Relaxed surfaces of GaSc7As8O32 (I-42m)

Miller indices refer to the conventional cell with roughly a = 9.5 Å, c = 12.2 Å. A slab's termination, or an adsorbate's site, needn't be the most stable one. Unless it was free, the lattice is the bulk crystal's, which may come from another functional.

A (110) slab (16 As, 2 Ga, 64 O and 14 Sc atoms), relaxed in r2SCAN with the first 40 atoms held:
96
Lattice="9.0658 0 0 -0.7565 9.0342 0 0 0 27.5424" pbc="T T F"
Ga 0 0 12.155
O 2.296 0.628 12.155
As 5.665 1.069 12.155
O 7.367 1.06 12.155
O 0.434 2.341 12.155
As 2.107 2.291 12.155
O 5.475 2.741 12.155
Sc 7.666 3.395 12.155
Sc 4.155 4.517 12.155
O 6.342 5.061 12.155
As 0.593 5.734 12.155
O 2.274 5.684 12.155
O 4.514 6.742 12.155
As 6.202 6.743 12.155
O 0.442 7.43 12.155
Sc 2.743 7.923 12.155
O 4.89 0.253 13.406
O 2.881 3.133 13.397
O -0.156 4.894 13.406
O 6.944 7.55 13.42
O 0.25 0.272 14.123
O 7.371 3.086 14.239
O 2.46 7.603 14.239
O 4.435 4.822 14.329
As 1.026 1.115 15.382
O 2.709 1.097 15.399
O 0.867 2.791 15.399
Sc 4.533 0 15.491
O 6.771 0.584 15.491
O 4.928 2.279 15.491
As 6.61 2.259 15.491
Sc 3.105 3.375 15.499
Sc -0.378 4.517 15.491
O 1.86 5.101 15.491
O 0.017 6.796 15.491
As 1.699 6.776 15.491
Sc 7.259 7.893 15.483
As 5.181 5.633 15.6
O 6.863 5.614 15.583
O 5.021 7.308 15.583
O 4.354 4.734 7.538
O 7.467 3.16 7.552
O 2.526 7.704 7.552
O 0.219 0.238 7.698
O 6.729 0.57 8.694
O 4.924 2.233 8.669
As 6.632 2.273 8.689
O 1.814 5.093 8.669
As 5.176 5.627 8.675
O 6.879 5.666 8.671
O 0.007 6.753 8.694
As 1.712 6.799 8.689
O 5.072 7.328 8.671
O 2.724 1.145 8.826
O 0.914 2.81 8.826
As 1.023 1.112 8.86
Sc 3.183 3.461 8.887
Sc 8.628 4.464 8.879
Sc 7.311 7.949 8.909
Sc 3.728 8.97 8.879
O 4.475 4.865 10.047
O 7.326 3.041 10.061
O 2.419 7.554 10.061
O 0.28 0.305 10.208
O 4.881 0.243 10.907
O 2.89 3.143 10.919
O -0.165 4.884 10.907
O 6.963 7.571 10.907
O 0.276 0.3 16.646
O 7.383 3.099 16.735
O 2.472 7.616 16.735
O 4.384 4.766 16.84
O 4.772 0.437 17.572
O 2.685 2.919 17.557
O 0.037 4.792 17.572
O 7.015 7.627 17.584
Ga 3.813 4.146 18.623
Sc 8.241 8.96 18.74
Sc 7.696 3.514 18.769
Sc 2.86 7.963 18.769
O 2.112 0.479 18.949
As 5.449 1.241 18.934
O 0.301 2.144 18.949
O 5.327 2.979 18.876
As 0.782 5.534 18.934
O 2.524 5.557 18.876
O 7.142 1.28 18.955
As 1.988 2.161 18.957
O 6.565 5.211 18.976
As 6.312 6.863 18.972
O 4.645 6.977 18.976
O 0.68 7.224 18.955
O 4.609 0.397 20.09
O 2.839 3.087 20.053
O 0.011 4.626 20.09
O 7.169 7.794 20.08

A (100) slab (24 As, 3 Ga, 96 O and 21 Sc atoms), relaxed in r2SCAN with the first 80 atoms held:
144
Lattice="9.4365 0 0 0 12.2744 0 0 0 30.8347" pbc="T T F"
O 1.539 3.496 11.654
O 3.327 5.768 11.671
O 6.11 6.507 11.671
O 7.897 8.778 11.654
O 0.885 1.124 12.178
O 3.84 1.881 12.185
O 5.613 4.121 12.168
O 8.551 5.013 12.178
O 0.885 7.261 12.178
O 3.824 8.154 12.168
O 5.596 10.393 12.185
O 8.551 11.151 12.178
As 0 0 13.063
Sc 4.718 0 13.063
As 4.718 3.024 13.063
Sc 0 3.069 13.063
As 0 6.137 13.063
Ga 4.718 6.137 13.063
Sc 0 9.206 13.063
As 4.718 9.25 13.063
O 8.551 1.124 13.948
O 5.596 1.881 13.941
O 0.885 5.013 13.948
O 8.551 7.261 13.948
O 3.84 10.393 13.941
O 0.885 11.151 13.948
O 3.824 4.121 13.958
O 5.613 8.154 13.958
O 7.897 3.496 14.472
O 6.11 5.768 14.454
O 3.327 6.507 14.454
O 1.539 8.778 14.472
O 3.181 0.414 14.6
O 1.409 2.641 14.602
O 8.027 9.634 14.602
O 6.256 11.861 14.6
As 7 4.622 15.345
As 2.436 7.653 15.345
Sc 7.083 1.551 15.428
Sc 2.365 4.586 15.417
Sc 7.072 7.688 15.417
Sc 2.354 10.723 15.428
As 2.282 1.515 15.499
As 7.155 10.759 15.499
O 6.127 3.496 16.242
O 7.899 5.724 16.244
O 1.537 6.551 16.244
O 3.309 8.778 16.242
O 1.392 0.37 16.39
O 3.179 2.641 16.372
O 6.258 9.634 16.372
O 8.045 11.905 16.39
O 5.604 1.124 16.896
O 8.542 2.016 16.887
O 0.878 4.256 16.903
O 3.833 5.013 16.896
O 5.603 7.261 16.896
O 8.558 8.018 16.903
O 0.895 10.258 16.887
O 3.833 11.151 16.896
Ga 0 0 17.781
As 4.718 0 17.781
As 0 3.113 17.781
Sc 4.718 3.069 17.781
Sc 0 6.137 17.781
As 4.718 6.137 17.781
As 0 9.161 17.781
Sc 4.718 9.206 17.781
O 3.833 1.124 18.666
O 0.895 2.016 18.676
O 8.558 4.256 18.659
O 5.603 5.013 18.666
O 3.833 7.261 18.666
O 0.878 8.018 18.659
O 8.542 10.258 18.676
O 5.604 11.151 18.666
O 8.045 0.37 19.173
O 6.258 2.641 19.19
O 3.179 9.634 19.19
O 1.392 11.905 19.173
O 0.643 4.413 7.327
O 8.794 7.862 7.327
O 8.99 1.623 7.502
O 0.447 10.651 7.502
As 0.107 3.097 8.239
As 9.33 9.178 8.239
Ga 0 0 8.493
Sc 0 6.137 8.532
O 8.507 4.141 9.179
O 0.929 8.134 9.179
O 1.175 2.31 9.261
O 8.262 9.964 9.261
O 7.967 0.254 9.703
O 6.27 2.669 9.726
O 3.167 9.605 9.726
O 1.47 12.02 9.703
O 1.634 5.772 9.835
O 7.802 6.503 9.835
O 3.461 3.488 9.971
O 5.975 8.786 9.971
As 7.088 1.493 10.559
As 2.349 10.781 10.559
Sc 7.138 4.441 10.747
As 2.511 4.595 10.745
As 6.926 7.68 10.745
Sc 2.298 7.834 10.747
Sc 2.338 1.672 10.759
Sc 7.099 10.603 10.759
O 6.178 0.351 11.415
O 3.259 11.923 11.415
O 8.023 2.544 11.54
O 1.414 9.73 11.54
O 1.474 5.627 19.268
O 7.962 6.647 19.268
O 3.344 3.433 19.394
O 6.092 8.842 19.394
Sc 2.288 1.444 20.095
As 7.108 1.504 20.097
Sc 7.159 4.744 20.098
Sc 2.277 7.53 20.098
As 2.329 10.771 20.097
Sc 7.149 10.83 20.095
As 2.452 4.604 20.235
As 6.985 7.67 20.235
O 6.25 0.359 20.937
O 3.186 11.915 20.937
O 7.935 2.697 21.009
O 3.265 5.805 21.041
O 6.171 6.47 21.041
O 1.502 9.577 21.009
O 1.596 3.417 21.126
O 7.84 8.857 21.126
O 0.955 1.057 21.679
O 8.482 5.081 21.676
O 0.955 7.193 21.676
O 8.481 11.217 21.679
Sc 0.004 3.059 22.387
Sc 9.432 9.215 22.387
As 0 0 22.665
As 0 6.137 22.673
O 8.755 1.314 23.486
O 0.672 4.822 23.494
O 8.765 7.452 23.494
O 0.681 10.96 23.486

A (112) slab (24 As, 3 Ga, 96 O and 21 Sc atoms), relaxed in r2SCAN with the first 48 atoms held:
144
Lattice="9.0658 0 0 0 13.3453 0 0 0 27.3396" pbc="T T F"
Ga 0.757 0 11.967
Sc 5.289 3.336 11.967
Sc 0.757 6.673 11.967
Sc 5.289 10.009 11.967
O 4.932 1.251 12.22
O 0.506 1.968 12.239
O 0.506 11.377 12.239
O 4.932 12.094 12.22
O 0.477 4.498 12.272
O 5.068 5.421 12.344
O 5.068 7.924 12.344
O 0.477 8.847 12.272
O 7.635 6.673 12.511
O 7.526 0 12.595
O 3.051 3.336 12.551
O 3.051 10.009 12.551
O 2.455 0 13.027
As 4.158 0 13.036
O 7.114 3.244 13.064
As 8.796 3.227 13.083
O 2.637 6.673 13.134
O 7.114 10.101 13.064
As 8.796 10.118 13.083
As 4.318 6.673 13.184
As 3.212 3.336 14.226
O 4.894 3.336 14.246
O 0.397 6.673 14.192
As 7.775 6.673 14.193
As 3.212 10.009 14.226
O 4.894 10.009 14.246
O 0.323 0 14.308
As 7.715 0 14.258
O 4.348 0 14.708
O 8.956 3.244 14.758
O 8.956 10.101 14.758
O 4.469 6.673 14.88
O 7.033 5.407 15
O 7.033 7.938 15
O 6.941 1.242 15.1
O 2.451 2.084 15.053
O 2.451 4.588 15.053
O 2.451 8.757 15.053
O 2.451 11.261 15.053
O 6.941 12.103 15.1
Sc 6.718 3.344 15.343
Sc 6.718 10.001 15.343
Sc 2.156 0 15.362
Sc 2.168 6.673 15.373
O 4.649 4.799 7.644
O 8.971 5.338 7.615
O 8.971 8.007 7.615
O 4.649 8.546 7.644
O 4.583 2.061 7.668
O 4.583 11.284 7.668
Sc 4.829 0 7.824
O 0.061 1.337 7.762
Sc 0.269 3.354 7.819
Sc 0.269 9.991 7.819
O 0.061 12.008 7.762
O 2.734 0 8.018
Ga 4.746 6.673 8.037
O 7.207 3.305 8.086
O 2.717 6.673 8.11
O 7.207 10.04 8.086
O 2.237 3.444 8.256
O 2.237 9.901 8.256
As 3.945 3.44 8.373
As 8.332 6.673 8.381
As 3.945 9.905 8.373
O 6.778 0 8.488
As 8.49 0 8.527
O 6.609 6.673 8.468
As 2.793 0 9.676
As 7.323 3.329 9.731
As 7.323 10.016 9.731
O 4.509 0 9.825
As 2.749 6.673 9.769
O 9.045 3.354 9.851
O 9.045 9.992 9.851
O 4.456 6.673 9.954
O 4.012 3.417 10.096
O 8.527 6.673 10.087
O 4.012 9.929 10.096
O 8.601 0 10.259
O 2.073 1.267 10.502
O 2.073 12.078 10.502
O 6.593 2.078 10.584
O 6.592 4.584 10.583
O 2.002 5.421 10.602
O 2.002 7.924 10.602
O 6.592 8.762 10.583
O 6.593 11.267 10.584
Sc 1.861 3.319 10.845
Sc 6.394 6.673 10.849
Sc 1.861 10.026 10.845
Sc 6.371 0 10.869
Sc 5.598 0 16.471
Sc 1.072 3.33 16.485
Ga 5.564 6.673 16.464
Sc 1.072 10.015 16.485
O 5.389 2.158 16.744
O 5.453 4.694 16.708
O 0.791 5.432 16.684
O 0.791 7.914 16.684
O 5.453 8.651 16.708
O 5.389 11.187 16.744
O 0.898 1.258 16.776
O 0.898 12.088 16.776
O 3.453 0 17.173
O 7.966 3.343 17.205
O 7.966 10.002 17.205
O 3.694 6.673 17.425
O 7.515 0 17.477
O 2.971 3.427 17.459
O 7.303 6.673 17.485
As 9.064 6.673 17.513
O 2.971 9.918 17.459
As 0.163 0 17.612
As 4.689 3.446 17.569
As 4.689 9.899 17.569
As 3.598 0 18.887
O 5.306 0 18.875
O 0.755 3.311 18.916
As 8.111 3.335 18.919
O 0.755 10.034 18.916
As 8.111 10.01 18.919
O 0.202 6.673 19.144
O 4.811 3.462 19.216
As 3.609 6.673 19.162
O 4.811 9.883 19.216
O 0.285 0 19.26
Sc 7.229 0 19.509
Sc 2.692 3.357 19.5
Sc 2.692 9.989 19.5
O 5.23 6.673 19.619
Sc 7.192 6.673 19.597
O 2.996 1.352 19.652
O 7.474 1.995 19.684
O 7.5 4.671 19.702
O 7.5 8.675 19.702
O 7.474 11.351 19.684
O 2.996 11.993 19.652
O 2.825 5.331 19.787
O 2.825 8.014 19.787
